Relaxed crystal structures

Ga2W3Mo3Te6 (P-6), relaxed in r2SCAN+rVV10:
{"group": "P-6", "cell": {"a": 9.257, "c": 4.568}, "sites": [["Ga", "1c", "1/3", "2/3", 0], ["Ga", "1f", "2/3", "1/3", 0.5], ["Mo", "3j", 0.1437, 0.1817, 0], ["W", "3k", 0.8584, 0.8211, 0.5], ["Te", "3j", 0.3866, 0.081, 0], ["Te", "3k", 0.6114, 0.9191, 0.5]]}

KGaTa4Te4 (Immm), relaxed in r2SCAN+rVV10:
{"group": "Immm", "cell": {"a": 11.606, "b": 19.189, "c": 4.823}, "sites": [["K", "4h", 0, 0.3422, 0.5], ["Ga", "4i", 0, 0, 0.25], ["Ta", "8n", 0.1422, 0.0872, 0], ["Ta", "4f", 0.7019, 0.5, 0], ["Ta", "4h", 0, 0.1225, 0.5], ["Te", "4e", 0.341, 0, 0], ["Te", "4g", 0, 0.208, 0], ["Te", "8n", 0.2565, 0.352, 0]]}

GaMo3Te3 (P-3), relaxed in r2SCAN+rVV10:
{"group": "P-3", "cell": {"a": 9.214, "c": 4.588}, "sites": [["Ga", "2d", "1/3", "2/3", 0.2812], ["Mo", "6g", 0.0387, 0.181, 0.2551], ["Te", "6g", 0.3872, 0.3045, 0.2466]]}

KGaTa3WTe4 (Immm), relaxed in r2SCAN+rVV10:
{"group": "Immm", "cell": {"a": 11.68, "b": 19.151, "c": 4.778}, "sites": [["K", "4h", 0, 0.3431, 0.5], ["Ga", "4i", 0, 0, 0.2494], ["Ta", "8n", 0.141, 0.0859, 0], ["W", "4f", 0.6952, 0.5, 0], ["Ta", "4h", 0, 0.1219, 0.5], ["Te", "4e", 0.3399, 0, 0], ["Te", "4g", 0, 0.2085, 0], ["Te", "8n", 0.2554, 0.3548, 0]]}

Cs3Ga2Mo3Te7 (C2/m), relaxed in r2SCAN+rVV10:
{"group": "I2/m", "cell": {"a": 26.973, "b": 17.312, "c": 4.499, "beta": 97.28}, "sites": [["Cs", "8j", 0.2016, 0.1415, -0.0443], ["Cs", "4h", 0, 0.3518, 0.5], ["Ga", "8j", 0.3469, 0.0974, 0.5451], ["Mo", "4i", 0.9431, 0, 0.2042], ["Mo", "8j", 0.0285, 0.0764, 0.2726], ["Te", "4i", 0.1228, 0, 0.3504], ["Te", "8j", 0.9392, 0.1639, 0.1992], ["Te", "4i", 0.2713, 0, 0.512], ["Te", "4i", 0.4216, 0, 0.5358], ["Te", "8j", 0.3483, 0.186, 0.0506]]}

Cs6Ga4W3Mo3Te14 (Cm), relaxed in r2SCAN+rVV10:
{"group": "Im", "cell": {"a": 27.018, "b": 17.334, "c": 4.49, "beta": 97.3}, "sites": [["Cs", "4b", 0.2016, 0.1415, 0.9557], ["Cs", "4b", 0.798, 0.1417, 0.0438], ["Cs", "4b", 0.0011, 0.3522, 0.4835], ["Ga", "4b", 0.3468, 0.0973, 0.5436], ["Ga", "4b", 0.6529, 0.0973, 0.4528], ["Mo", "2a", 0.9423, 0, 0.2052], ["Mo", "4b", 0.0285, 0.0771, 0.2745], ["W", "2a", 0.0563, 0, 0.7973], ["W", "4b", 0.9715, 0.076, 0.7289], ["Te", "2a", 0.1229, 0, 0.3526], ["Te", "2a", 0.8761, 0, 0.6498], ["Te", "4b", 0.9387, 0.1643, 0.2004], ["Te", "4b", 0.061, 0.1653, 0.8032], ["Te", "2a", 0.2713, 0, 0.5123], ["Te", "2a", 0.7283, 0, 0.4872], ["Te", "2a", 0.4211, 0, 0.5297], ["Te", "2a", 0.5782, 0, 0.459], ["Te", "4b", 0.3482, 0.186, 0.0492], ["Te", "4b", 0.6516, 0.186, 0.9476]]}

GaTaMo2Te3 (P21/m), relaxed in r2SCAN+rVV10:
{"group": "P2_1/m", "cell": {"a": 9.468, "b": 4.639, "c": 9.262, "beta": 121.27}, "sites": [["Ga", "2e", 0.3945, 0.25, 0.7236], ["Ta", "2e", 0.0486, 0.25, 0.1984], ["Mo", "2e", 0.8243, 0.25, 0.8635], ["Mo", "2e", 0.1334, 0.25, 0.9586], ["Te", "2e", 0.3919, 0.25, 0.3058], ["Te", "2e", 0.7029, 0.25, 0.0897], ["Te", "2e", 0.9021, 0.25, 0.604]]}

GaTaMo2Te3 (P21/m), relaxed in r2SCANh:
{"group": "P2_1/m", "cell": {"a": 9.655, "b": 4.64, "c": 9.555, "beta": 121.26}, "sites": [["Ga", "2e", 0.4107, 0.25, 0.737], ["Ta", "2e", 0.0463, 0.25, 0.1924], ["Mo", "2e", 0.8297, 0.25, 0.8679], ["Mo", "2e", 0.1315, 0.25, 0.9624], ["Te", "2e", 0.3846, 0.25, 0.3002], ["Te", "2e", 0.7067, 0.25, 0.0851], ["Te", "2e", 0.9074, 0.25, 0.6181]]}

KGaSiTe4 (P4/nbm), relaxed in r2SCAN+rVV10:
{"group": "P4/nbm", "origin": 1, "cell": {"a": 8.554, "c": 6.611}, "sites": [["K", "2a", 0, 0, 0], ["Ga", "2c", 0, 0.5, 0], ["Si", "2d", 0, 0.5, 0.5], ["Te", "8m", 0.1637, 0.6637, 0.2618]]}

KGaSi2Te6 (I4/mcm), relaxed in PBEsol:
{"group": "I4/mcm", "cell": {"a": 8.431, "c": 19.491}, "sites": [["K", "4a", 0, 0, 0.25], ["Ga", "4b", 0, 0.5, 0.25], ["Si", "8g", 0, 0.5, 0.0822], ["Te", "8h", 0.1636, 0.6636, 0], ["Te", "16l", 0.3325, 0.8325, 0.162]]}

NaGaSi2Te6 (I4/mcm), relaxed in PBEsol:
{"group": "I4/mcm", "cell": {"a": 8.149, "c": 19.373}, "sites": [["Na", "4a", 0, 0, 0.25], ["Ga", "4b", 0, 0.5, 0.25], ["Si", "8g", 0, 0.5, 0.0829], ["Te", "8h", 0.1691, 0.6691, 0], ["Te", "16l", 0.3252, 0.8252, 0.1631]]}

BaGa2Si4Te12 (I422), relaxed in PBEsol:
{"group": "I422", "cell": {"a": 8.18, "c": 19.439}, "sites": [["Ba", "2a", 0, 0, 0], ["Ga", "4c", 0, 0.5, 0], ["Si", "8f", 0, 0.5, 0.1673], ["Te", "8j", 0.1684, 0.6684, 0.25], ["Te", "16k", 0.3374, 0.816, 0.0873]]}

K2BaGa4Si8Te24 (P422), relaxed in r2SCAN+rVV10:
{"group": "P422", "cell": {"a": 8.4, "c": 19.683}, "sites": [["Ba", "1a", 0, 0, 0], ["K", "1b", 0, 0, 0.5], ["K", "1d", 0.5, 0.5, 0.5], ["Ga", "2e", 0.5, 0, 0], ["Ga", "2f", 0.5, 0, 0.5], ["Si", "4i", 0, 0.5, 0.1668], ["Si", "4i", 0, 0.5, 0.3317], ["Te", "8p", 0.3404, 0.8247, 0.0869], ["Te", "8p", 0.1632, 0.6621, 0.2493], ["Te", "8p", 0.3336, 0.8336, 0.4118]]}

K2BaGa4Si8Te24 (P222), relaxed in r2SCAN+rVV10:
{"group": "P222", "cell": {"a": 24.643, "b": 8.562, "c": 6.548}, "sites": [["Ba", "1a", 0, 0, 0], ["K", "2k", 0.171, 0.5, 0], ["Ga", "1c", 0, 0.5, 0], ["Ga", "1g", 0, 0.5, 0.5], ["Ga", "2i", 0.1753, 0, 0], ["Si", "2j", 0.1739, 0, 0.5], ["Si", "2k", 0.3428, 0.5, 0], ["Si", "2l", 0.3416, 0.5, 0.5], ["Si", "1b", 0.5, 0, 0], ["Si", "1f", 0.5, 0, 0.5], ["Te", "4u", 0.0589, 0.671, 0.251], ["Te", "4u", 0.2337, 0.8433, 0.2643], ["Te", "4u", 0.1172, 0.1659, 0.2598], ["Te", "4u", 0.3996, 0.651, 0.2519], ["Te", "4u", 0.2882, 0.3349, 0.249], ["Te", "4u", 0.5584, 0.8514, 0.2499]]}

K2BaGa4Si8Te24 (P422), relaxed in r2SCAN+rVV10:
{"group": "P422", "cell": {"a": 8.437, "c": 19.742}, "sites": [["Ba", "1a", 0, 0, 0], ["K", "2h", 0.5, 0.5, 0.1856], ["Si", "2e", 0.5, 0, 0], ["Ga", "4i", 0, 0.5, 0.1715], ["Si", "4i", 0, 0.5, 0.3355], ["Si", "2f", 0.5, 0, 0.5], ["Te", "8p", 0.3386, 0.8316, 0.0809], ["Te", "8p", 0.1531, 0.6792, 0.256], ["Te", "8p", 0.3407, 0.8356, 0.4177]]}
